Relaxed structures from a DFT study of Ir on Si's site in Si (Fd-3m)

They can include metastable forms and reference structures, such as a clean host or a free molecule. Learned potentials proposed many of the starting structures, and made any amorphous part.

A periodic cell (IrSi255, charge +1), relaxed in HSE06:
256
Lattice="-10.8781 10.8781 10.8781 10.8781 -10.8781 10.8781 10.8781 10.8781 -10.8781" pbc="T T T"
Si 9.518 9.519 -9.517
Si 8.158 10.878 -8.158
Si 6.799 9.519 -6.799
Si 12.236 9.517 -6.799
Si 8.156 8.157 -5.44
Si 5.442 10.877 -5.436
Si 9.517 4.079 -4.079
Si 14.958 4.083 -4.075
Si 6.798 6.798 -4.079
Si 12.237 6.798 -4.081
Si 4.079 9.519 -4.079
Si 9.517 9.518 -4.081
Si 6.803 12.239 -4.075
Si 4.079 14.955 -4.078
Si 16.315 2.721 -2.717
Si 8.157 5.438 -2.721
Si 13.593 5.444 -2.714
Si 5.437 8.157 -2.722
Si 10.874 8.155 -2.725
Si 2.719 10.878 -2.719
Si 8.163 10.874 -2.714
Si 5.44 13.596 -2.717
Si 2.724 16.322 -2.724
Si 4.079 1.36 -1.356
Si 14.957 1.359 -1.36
Si 1.359 4.08 -1.357
Si 6.798 4.079 -1.36
Si 12.237 4.077 -1.36
Si 4.08 6.795 -1.364
Si 9.517 6.798 -1.36
Si 1.36 9.519 -1.36
Si 6.796 9.518 -1.36
Si 4.078 12.238 -1.36
Si -0.001 0.001 0.002
Si 5.439 -0.001 0.002
Si 16.32 0.001 -0.003
Si 2.718 2.72 0.002
Si 8.156 2.718 -0.001
Si 13.597 2.718 -0.001
Si -0.002 5.441 0.002
Si 5.437 5.437 -0.001
Si 10.874 5.434 -0.004
Si 16.314 5.439 0.003
Si 2.718 8.156 -0.003
Si 8.153 8.155 -0.004
Si 13.576 8.163 0.004
Si 0.002 10.879 -0.001
Si 5.437 10.877 -0.001
Si 10.882 10.857 0.004
Si 2.72 13.601 -0.003
Si 8.158 13.595 0.003
Si 0.001 16.319 -0.001
Si 4.08 -1.361 1.361
Si 9.518 -1.359 1.36
Si 14.959 -1.359 1.358
Si 1.358 1.361 1.361
Si 6.799 1.36 1.361
Si 12.236 1.359 1.358
Si 17.677 1.359 1.36
Si 4.079 4.08 1.361
Si 9.517 4.077 1.359
Si 14.957 4.075 1.36
Si 1.36 6.799 1.36
Si 6.796 6.798 1.359
Si 12.237 6.788 1.359
Si -1.356 9.519 1.36
Si 4.078 9.517 1.358
Si 9.507 9.518 1.359
Si 1.36 12.24 1.358
Si 6.795 12.238 1.36
Si -1.358 14.958 1.359
Si 4.078 14.958 1.36
Si 1.359 17.677 1.361
Si 5.442 -2.722 2.721
Si 10.877 -2.717 2.72
Si 16.318 -2.717 2.719
Si 2.719 0 2.72
Si 8.158 0 2.72
Si 13.597 0 2.72
Si -0.003 2.722 2.721
Si 5.442 2.722 2.719
Si 10.877 2.718 2.719
Si 16.318 2.718 2.721
Si -2.725 5.444 2.724
Si 2.719 5.439 2.72
Si 8.163 5.444 2.715
Si 13.597 5.433 2.72
Si 0.002 8.158 2.72
Si 5.437 8.158 2.719
Si 10.882 8.163 2.698
Si -2.714 10.878 2.72
Si 2.719 10.878 2.72
Si 8.152 10.878 2.72
Si 0.002 13.599 2.719
Si 5.437 13.599 2.72
Si 2.719 16.317 2.72
Si -0.003 19.034 2.719
Si 4.079 -4.079 4.079
Si 9.517 -4.077 4.08
Si 14.957 -4.075 4.079
Si 6.799 -1.36 4.079
Si 12.236 -1.359 4.081
Si -1.36 1.36 4.079
Si 4.08 1.361 4.079
Si 9.518 1.359 4.079
Si 14.959 1.359 4.081
Si -4.079 4.077 4.08
Si 1.359 4.08 4.079
Si 6.803 4.084 4.08
Si 12.238 4.076 4.079
Si -1.358 6.798 4.08
Si 4.078 6.799 4.079
Si 9.523 6.804 4.085
Si 14.958 6.788 4.08
Si -4.069 9.518 4.08
Si 1.36 9.517 4.081
Si 6.795 9.519 4.079
Si -1.356 12.238 4.079
Si 4.078 12.24 4.081
Si 9.507 12.239 4.08
Si -4.085 14.952 4.085
Si 1.36 14.958 4.079
Si -1.364 17.673 4.08
Si 5.437 -5.437 5.441
Si 10.874 -5.434 5.443
Si 2.718 -2.72 5.437
Si 8.156 -2.718 5.441
Si 13.597 -2.717 5.44
Si -0.001 -0.001 5.437
Si 5.439 0.001 5.437
Si 10.875 0.001 5.442
Si -2.718 2.718 5.441
Si 2.72 2.72 5.437
Si 8.16 2.721 5.438
Si 13.598 2.718 5.44
Si -5.435 5.434 5.443
Si 0.001 5.437 5.441
Si 5.44 5.441 5.438
Si 10.881 5.439 5.436
Si -2.715 8.155 5.443
Si 2.72 8.156 5.442
Si 8.158 8.162 5.436
Si 0.002 10.877 5.44
Si 5.437 10.879 5.44
Si -2.72 13.595 5.436
Si 2.718 13.601 5.442
Si -0.002 16.315 5.438
Si 9.517 -6.798 6.8
Si 6.798 -4.079 6.8
Si 12.237 -4.077 6.8
Si 4.079 -1.36 6.795
Si 9.514 -1.36 6.803
Si 1.359 1.36 6.795
Si 6.799 1.36 6.797
Si 12.238 1.359 6.799
Si -1.36 4.079 6.8
Si 4.079 4.08 6.797
Si 9.518 4.08 6.799
Si -4.079 6.798 6.8
Si 1.359 6.795 6.803
Si 6.799 6.799 6.799
Si 12.232 6.804 6.794
Si -6.798 9.518 6.81
Si -1.358 9.518 6.8
Si 4.078 9.519 6.799
Si 9.523 9.513 6.794
Si -4.085 12.243 6.794
Si 1.36 12.238 6.799
Si 6.796 12.239 6.8
Si -6.794 14.952 6.794
Si 10.874 -8.155 8.164
Si 8.157 -5.437 8.16
Si 13.593 -5.444 8.154
Si 5.436 -2.717 8.159
Si 10.876 -2.718 8.161
Si 2.719 0 8.153
Si 8.153 0.005 8.164
Si 0.002 2.717 8.159
Si 5.443 2.724 8.153
Si 10.879 2.721 8.157
Si -2.718 5.438 8.16
Si 2.724 5.434 8.164
Si 8.16 5.441 8.157
Si -5.436 8.155 8.164
Si 0.001 8.157 8.161
Si 5.44 8.16 8.157
Si 10.881 8.162 8.159
Si -8.159 10.878 8.165
Si -2.725 10.874 8.154
Si 2.719 10.878 8.159
Si 8.163 10.883 8.154
Si -5.442 13.595 8.159
Si -0.002 13.596 8.157
Si 9.517 -9.518 9.521
Si 6.798 -6.798 9.519
Si 4.084 -4.074 9.524
Si 9.517 -4.079 9.519
Si 1.359 -1.36 9.508
Si 6.793 -1.365 9.524
Si -1.355 1.365 9.524
Si 4.08 1.361 9.508
Si 9.52 1.36 9.518
Si -4.079 4.079 9.519
Si 1.354 4.074 9.524
Si 6.799 4.08 9.518
Si 12.237 4.083 9.514
Si -6.799 6.798 9.521
Si -1.36 6.798 9.519
Si 4.079 6.801 9.518
Si 9.518 6.799 9.518
Si -9.519 9.519 9.522
Si -4.079 9.518 9.521
Si 1.359 9.519 9.518
Si 6.803 9.518 9.514
Si -1.364 12.239 9.515
Si 8.156 -8.157 10.88
Si 8.158 -2.717 10.881
Si 5.435 0.022 10.883
Si 2.741 2.715 10.883
Si 8.164 2.724 10.874
Si -5.438 5.437 10.88
Si 0.002 5.439 10.881
Si 5.443 5.445 10.874
Si -8.158 8.158 10.88
Si -2.718 8.157 10.88
Si 2.72 8.161 10.878
Si 8.16 8.16 10.877
Si -0.003 10.877 10.875
Si 9.514 -6.795 12.237
Si 6.793 -4.074 12.233
Si 6.809 1.361 12.237
Si -1.355 4.074 12.233
Si 4.08 4.09 12.237
Si -4.076 6.795 12.237
Si 1.36 6.803 12.238
Si 6.799 6.801 12.238
Si 4.062 -1.343 12.255
Si 1.376 1.343 12.255
Si 5.434 -2.715 13.619
Ir 2.719 0 13.598
Si 0.004 2.715 13.619
Si 5.434 2.715 13.576
Si -2.715 5.434 13.602
Si 2.719 5.445 13.598
Si 8.153 5.434 13.593
Si 1.377 -1.343 14.94
Si 4.062 1.343 14.941
Si -4.082 4.08 14.958
Si 1.359 4.09 14.958
Si 2.741 -2.715 16.313
Si 0.004 0.022 16.313
Si 5.434 -0.021 16.313
Si -2.725 2.724 16.321
Si 2.698 2.715 16.313
Si 5.436 5.439 16.315
Si 1.359 1.361 17.688

A periodic cell (IrSi255, net moment 1 μB), relaxed in HSE06:
256
Lattice="-10.8781 10.8781 10.8781 10.8781 -10.8781 10.8781 10.8781 10.8781 -10.8781" pbc="T T T"
Si 12.229 9.513 -6.794
Si 8.158 8.169 -5.449
Si 13.596 8.157 -5.437
Si 10.874 10.88 -5.437
Si 4.081 4.078 -4.076
Si 6.796 6.814 -4.095
Si 12.237 6.798 -4.079
Si 9.515 9.521 -4.08
Si 6.797 12.238 -4.08
Si 5.446 2.722 -2.715
Si 16.317 2.716 -2.718
Si 2.72 5.438 -2.719
Si 13.602 5.441 -2.721
Si 8.166 5.464 -2.745
Si 5.436 8.159 -2.721
Si 10.88 8.164 -2.722
Si 8.156 10.879 -2.719
Si 5.437 13.598 -2.72
Si 2.721 16.32 -2.718
Si 1.361 4.078 -1.359
Si 6.804 4.112 -1.392
Si 12.243 4.083 -1.363
Si 17.676 4.077 -1.357
Si 4.081 6.795 -1.358
Si 9.521 6.806 -1.364
Si 1.358 9.517 -1.361
Si 6.796 9.518 -1.36
Si 4.073 12.237 -1.365
Si 9.517 12.237 -1.359
Si 1.36 14.958 -1.36
Si 4.113 1.367 -1.323
Si 8.207 2.784 -0.065
Si 0.001 0.001 0.001
Si 10.868 0.008 0
Si 2.72 2.718 0.001
Si 13.597 2.72 0
Si 0.001 5.438 0
Si 5.446 5.434 -0.002
Si 10.896 5.458 -0.008
Si 2.721 8.156 -0.002
Si 8.159 8.16 -0.001
Si 0 10.876 0
Si 5.436 10.878 -0.002
Si 2.718 13.597 -0.001
Si 2.717 19.033 0.003
Si 5.473 0.031 0.109
Ir 6.876 1.426 1.294
Si 4.072 -1.369 1.379
Si 14.954 -1.36 1.359
Si 20.395 -1.359 1.358
Si 9.48 -1.329 1.355
Si 1.361 1.357 1.362
Si 12.234 1.361 1.358
Si 17.675 1.361 1.358
Si 4.113 4.042 1.353
Si -1.36 4.079 1.36
Si 9.539 4.103 1.352
Si 14.956 4.079 1.362
Si 1.373 6.785 1.359
Si 6.8 6.797 1.358
Si 12.249 6.81 1.362
Si -1.355 9.513 1.361
Si 4.079 9.516 1.359
Si 9.518 9.518 1.362
Si 1.359 12.236 1.359
Si 6.8 12.236 1.358
Si -1.361 14.956 1.36
Si 4.079 14.956 1.358
Si 1.357 17.674 1.361
Si 10.855 -2.699 2.718
Si 16.314 -2.719 2.718
Si 2.709 -0.008 2.728
Si 8.045 0.02 2.7
Si 13.594 0.002 2.717
Si 19.036 0.004 2.716
Si 5.473 2.611 2.689
Si 0.001 2.719 2.719
Si 10.868 2.72 2.712
Si 16.316 2.722 2.722
Si -2.72 5.439 2.721
Si 2.741 5.417 2.717
Si 8.159 5.434 2.712
Si 13.596 5.44 2.722
Si 0.008 8.149 2.719
Si 5.441 8.156 2.718
Si 10.879 8.158 2.722
Si -2.718 10.875 2.72
Si 2.72 10.876 2.719
Si 8.16 10.877 2.723
Si -0.002 13.595 2.719
Si 5.441 13.597 2.717
Si 2.717 16.312 2.718
Si -0.004 19.035 2.718
Si 9.48 1.365 4.049
Si 6.806 4.044 4.049
Si 9.514 -4.077 4.079
Si 14.953 -4.077 4.078
Si 6.779 -1.378 4.097
Si 12.23 -1.356 4.075
Si 17.674 -1.353 4.073
Si 4.072 1.34 4.089
Si -1.361 1.361 4.079
Si 14.954 1.361 4.079
Si -4.081 4.084 4.084
Si 1.364 4.075 4.077
Si 12.231 4.077 4.076
Si -1.359 6.797 4.081
Si 4.083 6.792 4.075
Si 9.516 6.795 4.077
Si -4.079 9.518 4.081
Si 1.361 9.514 4.079
Si 6.799 9.516 4.08
Si -1.36 12.236 4.079
Si 4.084 12.236 4.074
Si 1.359 14.954 4.077
Si -1.363 17.677 4.076
Si 4.073 17.666 4.085
Si 10.877 -5.437 5.438
Si 16.315 -5.437 5.438
Si 8.157 -2.729 5.448
Si 13.591 -2.717 5.437
Si 10.856 0.002 5.419
Si 16.314 0.001 5.438
Si -2.721 2.72 5.44
Si 2.716 2.717 5.443
Si 8.157 2.718 5.441
Si 13.593 2.721 5.437
Si -5.44 5.447 5.448
Si 0.003 5.437 5.437
Si 5.441 5.417 5.419
Si 10.876 5.438 5.439
Si -2.718 8.16 5.441
Si 2.721 8.153 5.437
Si 8.16 8.156 5.438
Si -5.437 10.88 5.441
Si 0.001 10.876 5.439
Si 5.439 10.876 5.439
Si -2.72 13.598 5.438
Si 2.727 13.597 5.431
Si 0.002 16.319 5.433
Si 5.44 16.312 5.442
Si 5.43 -0.01 5.452
Si 9.519 -6.799 6.799
Si 6.796 -4.086 6.806
Si 12.237 -4.08 6.799
Si 4.073 -1.366 6.81
Si 9.514 -1.359 6.796
Si 14.953 -1.359 6.797
Si 1.356 1.358 6.802
Si 6.796 1.357 6.799
Si 12.223 1.361 6.786
Si -1.359 4.08 6.798
Si 4.081 4.075 6.795
Si 9.517 4.079 6.799
Si 14.955 4.08 6.799
Si -4.079 6.811 6.812
Si 1.359 6.798 6.799
Si 6.799 6.785 6.786
Si 12.237 6.799 6.799
Si -6.795 9.522 6.806
Si -1.362 9.52 6.802
Si 4.078 9.515 6.798
Si 9.52 9.517 6.8
Si -4.078 12.24 6.8
Si 1.371 12.236 6.787
Si 6.799 12.236 6.799
Si -1.357 14.961 6.791
Si 4.081 14.954 6.799
Si 0.018 13.606 8.139
Si 10.88 -8.159 8.16
Si 8.159 -5.444 8.163
Si 5.44 -2.722 8.164
Si 10.877 -2.719 8.157
Si 2.717 0.001 8.163
Si 8.158 0 8.159
Si 13.588 0 8.15
Si -0.002 2.72 8.161
Si 5.439 2.719 8.159
Si 10.877 2.72 8.158
Si -2.72 5.44 8.159
Si 2.721 5.438 8.156
Si 8.159 5.439 8.158
Si 5.439 8.149 8.151
Si -5.437 8.179 8.18
Si -0.002 8.159 8.16
Si 10.881 8.16 8.16
Si -8.137 10.881 8.181
Si -2.719 10.885 8.164
Si 2.718 10.876 8.158
Si 8.159 10.876 8.159
Si 9.518 -9.519 9.518
Si 4.081 -4.08 9.522
Si 9.519 -4.079 9.519
Si 1.359 -1.357 9.521
Si 6.8 -1.36 9.52
Si 4.079 1.361 9.52
Si 9.518 1.359 9.519
Si -4.08 4.079 9.517
Si 1.36 4.08 9.518
Si 6.798 4.08 9.519
Si -6.797 6.803 9.522
Si -1.361 6.799 9.519
Si 4.077 6.798 9.517
Si 9.519 6.8 9.518
Si -9.514 9.52 9.522
Si 1.353 9.521 9.521
Si 6.798 9.513 9.514
Si -1.338 12.245 9.494
Si 4.078 12.236 9.518
Si -4.072 9.549 9.554
Si 8.159 -8.159 10.879
Si 5.439 -5.441 10.881
Si 2.726 -2.712 10.879
Si 8.159 -2.721 10.879
Si -0.002 0.001 10.881
Si 5.441 0.003 10.879
Si -2.72 2.72 10.878
Si 2.718 2.72 10.879
Si 8.158 2.72 10.878
Si -5.439 5.439 10.878
Si -0.001 5.44 10.878
Si 5.437 5.44 10.878
Si 10.876 5.437 10.877
Si -2.721 8.157 10.879
Si 2.715 8.161 10.876
Si 8.157 8.158 10.877
Si 5.438 10.875 10.876
Si 6.799 -4.08 12.24
Si 4.084 -1.355 12.24
Si 1.359 1.36 12.24
Si 6.8 1.361 12.239
Si -1.36 4.079 12.238
Si 4.073 4.084 12.239
Si -4.082 6.798 12.24
Si 1.345 6.812 12.237
Si 6.797 6.799 12.237
Si 5.439 -2.72 13.6
Si 2.72 0.001 13.6
Si 0 2.72 13.599
Si 5.436 2.722 13.598
Si -2.72 5.439 13.597
Si 2.709 5.447 13.597
Si 8.156 5.438 13.597
Si -5.448 8.145 13.607
Si 4.078 -4.078 14.961
Si 1.361 -1.36 14.961
Si -1.355 1.359 14.963
Si 4.079 1.36 14.959
Si -4.078 4.077 14.957
Si 1.358 4.08 14.959
Si 6.796 4.08 14.957
Si 2.721 -2.717 16.323
Si 0.008 0 16.327
Si -2.719 2.718 16.318
Si 2.721 2.721 16.319
Si 1.373 1.361 17.691

A periodic cell (IrSi255, charge -1), relaxed in r2SCAN:
256
Lattice="-10.8885 10.8885 10.8885 10.8885 -10.8885 10.8885 10.8885 10.8885 -10.8885" pbc="T T T"
Si 12.237 9.522 -6.8
Si 8.165 8.189 -5.467
Si 13.608 8.163 -5.441
Si 10.883 10.891 -5.442
Si 4.091 4.077 -4.073
Si 9.535 4.092 -4.094
Si 6.805 6.838 -4.117
Si 12.248 6.805 -4.083
Si 9.524 9.533 -4.085
Si 6.802 12.25 -4.084
Si 8.173 5.491 -2.77
Si 5.459 2.726 -2.703
Si 2.725 5.441 -2.72
Si 13.618 5.446 -2.724
Si 5.441 8.165 -2.725
Si 10.891 8.176 -2.725
Si 8.162 10.889 -2.721
Si 5.441 13.612 -2.724
Si 2.724 16.338 -2.72
Si 1.368 4.078 -1.356
Si 6.835 4.139 -1.419
Si 12.256 4.09 -1.369
Si 17.693 4.077 -1.355
Si 4.092 6.794 -1.355
Si 9.534 6.815 -1.37
Si 1.361 9.523 -1.362
Si 6.802 9.524 -1.361
Si 4.076 12.248 -1.368
Si 9.523 12.249 -1.358
Si 4.141 1.355 -1.299
Si 8.262 2.84 -0.125
Si 0.006 0.002 0.001
Si 10.86 0.015 -0.001
Si 2.734 2.719 0.003
Si 13.605 2.722 -0.001
Si 0.005 5.442 -0.001
Si 5.459 5.423 -0.004
Si 16.332 5.441 0.005
Si 10.923 5.48 -0.007
Si 2.726 8.159 -0.003
Si 8.167 8.163 -0.001
Si 0 10.886 -0.001
Si 5.44 10.887 -0.003
Si 10.885 10.889 0.004
Si 2.721 13.61 -0.002
Si 2.716 19.048 0.009
Si 5.503 0.053 0.183
Ir 6.941 1.483 1.24
Si 9.564 4.123 1.327
Si 4.074 -1.374 1.377
Si 14.964 -1.36 1.36
Si 20.416 -1.359 1.357
Si 9.459 -1.307 1.371
Si 1.37 1.356 1.365
Si 12.235 1.364 1.357
Si 17.691 1.364 1.357
Si 4.142 4.018 1.368
Si -1.359 4.083 1.362
Si 14.967 4.082 1.364
Si 1.381 6.784 1.362
Si 6.808 6.795 1.357
Si 12.274 6.83 1.36
Si -1.355 9.52 1.363
Si 4.084 9.522 1.36
Si 9.526 9.524 1.364
Si 1.361 12.247 1.36
Si 6.808 12.247 1.357
Si 4.085 14.971 1.357
Si 1.354 17.687 1.359
Si 5.43 -2.735 2.74
Si 10.852 -2.689 2.714
Si 16.328 -2.72 2.72
Si 2.714 -0.015 2.738
Si 7.969 0.039 2.685
Si 13.6 0.004 2.718
Si 19.055 0.009 2.713
Si 5.502 2.534 2.672
Si 0.005 2.721 2.72
Si 10.86 2.722 2.706
Si 16.33 2.725 2.726
Si -2.721 5.444 2.724
Si 2.757 5.408 2.712
Si 8.168 5.422 2.707
Si 13.605 5.445 2.725
Si 0.012 8.153 2.72
Si 5.448 8.158 2.718
Si 10.889 8.164 2.725
Si -2.72 10.884 2.723
Si 2.723 10.884 2.72
Si 8.169 10.886 2.726
Si -0.003 13.606 2.721
Si 5.451 13.61 2.715
Si 2.719 16.327 2.719
Si -0.005 19.052 2.719
Si 9.46 1.35 4.031
Si 6.799 4.021 4.031
Si 9.523 -4.077 4.083
Si 14.966 -4.081 4.083
Si 6.791 -1.389 4.112
Si 12.235 -1.356 4.078
Si 17.69 -1.346 4.068
Si 4.071 1.346 4.1
Si -1.361 1.365 4.081
Si 14.964 1.362 4.082
Si -4.085 4.089 4.089
Si 1.37 4.078 4.081
Si 12.233 4.075 4.073
Si -1.36 6.805 4.086
Si 4.088 6.792 4.078
Si 9.52 6.793 4.074
Si 14.969 6.806 4.087
Si -4.083 9.527 4.088
Si 1.362 9.522 4.083
Si 6.805 9.522 4.083
Si -1.362 12.247 4.085
Si 4.095 12.247 4.071
Si -4.086 14.972 4.085
Si 1.362 14.968 4.077
Si -1.365 17.695 4.077
Si 4.077 17.679 4.09
Si 10.887 -5.441 5.442
Si 16.329 -5.441 5.445
Si 13.601 -2.718 5.44
Si 10.853 0.008 5.412
Si 16.328 0.002 5.442
Si -2.723 2.724 5.444
Si 8.163 2.718 5.437
Si 13.601 2.725 5.439
Si 0.006 5.441 5.441
Si 5.453 5.41 5.412
Si 10.884 5.441 5.441
Si -2.719 8.17 5.45
Si 2.726 8.157 5.44
Si 8.169 8.159 5.44
Si 0.002 10.885 5.445
Si 5.445 10.884 5.443
Si -2.722 13.612 5.446
Si 2.74 13.609 5.425
Si 0.002 16.335 5.434
Si 5.446 16.326 5.448
Si 8.16 -2.741 5.463
Si 5.429 -0.018 5.458
Si 2.714 2.714 5.454
Si -5.444 5.455 5.456
Si -5.44 10.892 5.452
Si 9.53 -6.806 6.806
Si 6.806 -4.098 6.82
Si 12.25 -4.085 6.806
Si 4.076 -1.368 6.821
Si 9.523 -1.362 6.8
Si 14.966 -1.361 6.803
Si 1.353 1.363 6.814
Si 6.8 1.356 6.8
Si 12.228 1.359 6.786
Si -1.361 4.085 6.805
Si 4.084 4.078 6.798
Si 9.522 4.078 6.8
Si 14.966 4.084 6.804
Si -4.085 6.824 6.824
Si 1.359 6.806 6.806
Si 6.804 6.786 6.787
Si 12.248 6.804 6.804
Si -6.8 9.533 6.818
Si -1.368 9.536 6.816
Si 4.081 9.522 6.805
Si 9.529 9.523 6.805
Si 6.806 12.246 6.805
Si -4.08 12.253 6.814
Si 1.387 12.25 6.778
Si 4.087 14.967 6.805
Si 0.037 13.617 8.127
Si 10.893 -8.166 8.168
Si 8.167 -5.455 8.176
Si 5.446 -2.727 8.173
Si 10.887 -2.72 8.163
Si 2.718 0.002 8.173
Si 8.165 0.001 8.163
Si 13.597 0.001 8.154
Si -0.007 2.722 8.172
Si 5.446 2.721 8.163
Si 10.886 2.723 8.162
Si -2.722 5.448 8.167
Si 2.724 5.442 8.161
Si 8.167 5.443 8.163
Si -5.435 8.198 8.199
Si -0.004 8.169 8.169
Si 5.445 8.154 8.155
Si 10.894 8.169 8.169
Si -8.132 10.898 8.201
Si -2.72 10.903 8.186
Si 2.717 10.886 8.165
Si 8.168 10.886 8.166
Si 5.443 13.605 8.169
Si 9.53 -9.529 9.527
Si 4.087 -4.083 9.532
Si 9.53 -4.085 9.528
Si 1.361 -1.356 9.531
Si 6.808 -1.36 9.528
Si 4.085 1.365 9.528
Si 9.528 1.36 9.526
Si -4.085 4.085 9.526
Si 1.36 4.085 9.527
Si 6.803 4.084 9.526
Si 12.249 4.083 9.525
Si -6.804 6.814 9.532
Si -1.367 6.81 9.532
Si 4.078 6.807 9.526
Si 9.528 6.806 9.525
Si -9.518 9.529 9.532
Si 1.344 9.538 9.535
Si 6.803 9.521 9.521
Si 4.078 12.246 9.528
Si -1.321 12.282 9.482
Si -4.089 9.58 9.587
Si 8.169 -8.168 10.89
Si 2.739 -2.705 10.89
Si 8.168 -2.724 10.89
Si 5.451 0.007 10.888
Si -2.723 2.724 10.888
Si 2.721 2.724 10.889
Si 8.165 2.722 10.886
Si -5.443 5.448 10.889
Si -0.003 5.448 10.887
Si 5.441 5.446 10.887
Si 10.883 5.439 10.888
Si -2.726 8.174 10.892
Si 2.713 8.171 10.885
Si 8.166 8.166 10.887
Si 5.441 10.885 10.885
Si 9.524 4.08 12.249
Si 6.802 6.806 12.248
Si 6.805 -4.084 12.252
Si 4.094 -1.35 12.252
Si 1.361 1.362 12.252
Si 6.808 1.364 12.252
Si -1.361 4.085 12.25
Si 4.076 4.09 12.251
Si -4.088 6.811 12.254
Si 1.339 6.825 12.251
Si 5.444 -2.722 13.614
Si 2.723 0.001 13.614
Si 0 2.723 13.613
Si 5.44 2.725 13.612
Si -2.723 5.448 13.609
Si 8.162 5.443 13.61
Si 2.708 5.456 13.609
Si 1.362 -1.362 14.976
Si -1.355 1.359 14.979
Si 4.084 1.361 14.976
Si -4.08 4.082 14.97
Si 1.361 4.084 14.975
Si 2.725 -2.718 16.341
Si 0.012 0.001 16.345
Si -2.721 2.721 16.334
Si 2.726 2.725 16.338
Si 1.381 1.36 17.713
